Relaxed structures: P63/mmc Hf(10-10) on Pnma NiSi(001)

1 cell of Hf(10-10) on 1 of NiSi(001), with [1-210] along [010]; the film is strained by +4.6% and +1.7% in the plane and −1.8% along its normal. The learned potential PET-MAD placed the film on the substrate, for up to three pairs of terminations. DFT then relaxed up to 6 Å on each side of the interface, with the rest of the substrate held and the rest of the film rigid, and the same atoms of each slab alone.

The interface (10 Hf, 10 Ni and 10 Si atoms), relaxed in r2SCAN+rVV10:
30
Lattice="3.3285 0 0 0 5.109 0 0 0 38.4" pbc="T T F"
Si 2.498 0.936 6.505
Ni 0.832 2.421 6.921
Ni 0.833 5.022 7.584
Si 2.496 3.463 8.059
Si 0.832 1.612 9.076
Ni 2.496 0.024 9.631
Ni 2.496 2.599 10.292
Si 0.833 4.193 10.889
Si 2.496 0.914 11.803
Ni 0.832 2.513 12.392
Ni 0.832 5.068 13.074
Si 2.496 3.469 13.663
Si 0.832 1.636 14.592
Ni 2.496 0.035 15.179
Ni 2.496 2.597 15.852
Si 0.832 4.165 16.464
Si 2.497 0.94 17.373
Ni 0.832 2.5 18.066
Ni 0.832 5.088 18.569
Si 2.497 3.704 19.145
Hf 2.497 1.216 20.29
Hf 0.833 3.753 21.23
Hf 0.833 1.209 23.047
Hf 2.497 3.77 23.898
Hf 2.499 1.209 25.768
Hf 0.836 3.763 26.611
Hf 0.827 1.209 28.487
Hf 2.493 3.767 29.324
Hf 2.49 1.211 31.123
Hf 0.823 3.77 31.903

The slab of Pnma NiSi(001) alone (10 Ni and 10 Si atoms), relaxed in r2SCAN+rVV10:
20
Lattice="3.3285 0 0 0 5.109 0 0 0 25.6" pbc="T T F"
Si 2.498 0.936 6.576
Ni 0.832 2.421 6.993
Ni 0.833 5.022 7.655
Si 2.496 3.463 8.13
Si 0.832 1.612 9.148
Ni 2.496 0.024 9.703
Ni 2.496 2.599 10.363
Si 0.833 4.193 10.96
Si 2.496 0.914 11.875
Ni 0.832 2.513 12.463
Ni 0.832 5.068 13.146
Si 2.496 3.469 13.734
Si 0.832 1.632 14.676
Ni 2.496 0.036 15.258
Ni 2.496 2.581 15.925
Si 0.832 4.175 16.513
Si 2.496 0.921 17.514
Ni 0.832 2.493 18.004
Ni 0.832 4.989 18.642
Si 2.496 3.503 19.104

The strained slab of P63/mmc Hf(10-10) alone (10 Hf atoms), relaxed in r2SCAN+rVV10:
10
Lattice="3.3285 0 0 0 5.109 0 0 0 25.6" pbc="T T F"
Hf 2.502 1.218 7.085
Hf 0.837 3.771 7.858
Hf 0.839 1.216 9.679
Hf 2.502 3.77 10.482
Hf 2.505 1.214 12.377
Hf 0.842 3.768 13.22
Hf 0.833 1.215 15.096
Hf 2.499 3.773 15.934
Hf 2.495 1.216 17.732
Hf 0.828 3.775 18.512
